Relaxed crystal structures

NdRhPdP2 (P4/nmm), relaxed in r2SCAN:
{"group": "P4/nmm", "origin": 2, "cell": {"a": 4.227, "c": 9.511}, "sites": [["Nd", "2c", 0.25, 0.25, 0.2561], ["Rh", "2c", 0.25, 0.25, 0.6065], ["Pd", "2a", 0.75, 0.25, 0], ["P", "2b", 0.75, 0.25, 0.5], ["P", "2c", 0.25, 0.25, 0.856]]}

NdRh6PbB2 (Fm-3m), relaxed in r2SCAN:
{"group": "Fm-3m", "cell": {"a": 8.39}, "sites": [["Nd", "4a", 0, 0, 0], ["Pb", "4b", 0.5, 0.5, 0.5], ["B", "8c", 0.25, 0.25, 0.25], ["Rh", "24d", 0, 0.25, 0.25]]}

NdRh6TlB2 (Fm-3m), relaxed in r2SCAN:
{"group": "Fm-3m", "cell": {"a": 8.376}, "sites": [["Nd", "4a", 0, 0, 0], ["Tl", "4b", 0.5, 0.5, 0.5], ["B", "8c", 0.25, 0.25, 0.25], ["Rh", "24d", 0, 0.25, 0.25]]}

NdMgRh4 (F-43m), relaxed in r2SCAN:
{"group": "F-43m", "cell": {"a": 7.451}, "sites": [["Nd", "4a", 0, 0, 0], ["Mg", "4c", 0.25, 0.25, 0.25], ["Rh", "16e", 0.6244, 0.6244, 0.6244]]}

NdRh6TlB2 (Fm-3m), relaxed in PBEsol:
{"group": "Fm-3m", "cell": {"a": 8.322}, "sites": [["Nd", "4a", 0, 0, 0], ["Tl", "4b", 0.5, 0.5, 0.5], ["B", "8c", 0.25, 0.25, 0.25], ["Rh", "24d", 0, 0.25, 0.25]]}

NdRh6InB2 (Fm-3m), relaxed in r2SCAN:
{"group": "Fm-3m", "cell": {"a": 8.342}, "sites": [["Nd", "4a", 0, 0, 0], ["In", "4b", 0.5, 0.5, 0.5], ["B", "8c", 0.25, 0.25, 0.25], ["Rh", "24d", 0, 0.25, 0.25]]}

NdRh6InB2 (P4/mmm), relaxed in r2SCAN:
{"group": "P4/mmm", "cell": {"a": 4.167, "c": 8.359}, "sites": [["Nd", "1a", 0, 0, 0], ["Rh", "1c", 0.5, 0.5, 0], ["Rh", "1d", 0.5, 0.5, 0.5], ["Rh", "4i", 0, 0.5, 0.2647], ["In", "1b", 0, 0, 0.5], ["B", "2h", 0.5, 0.5, 0.2475]]}
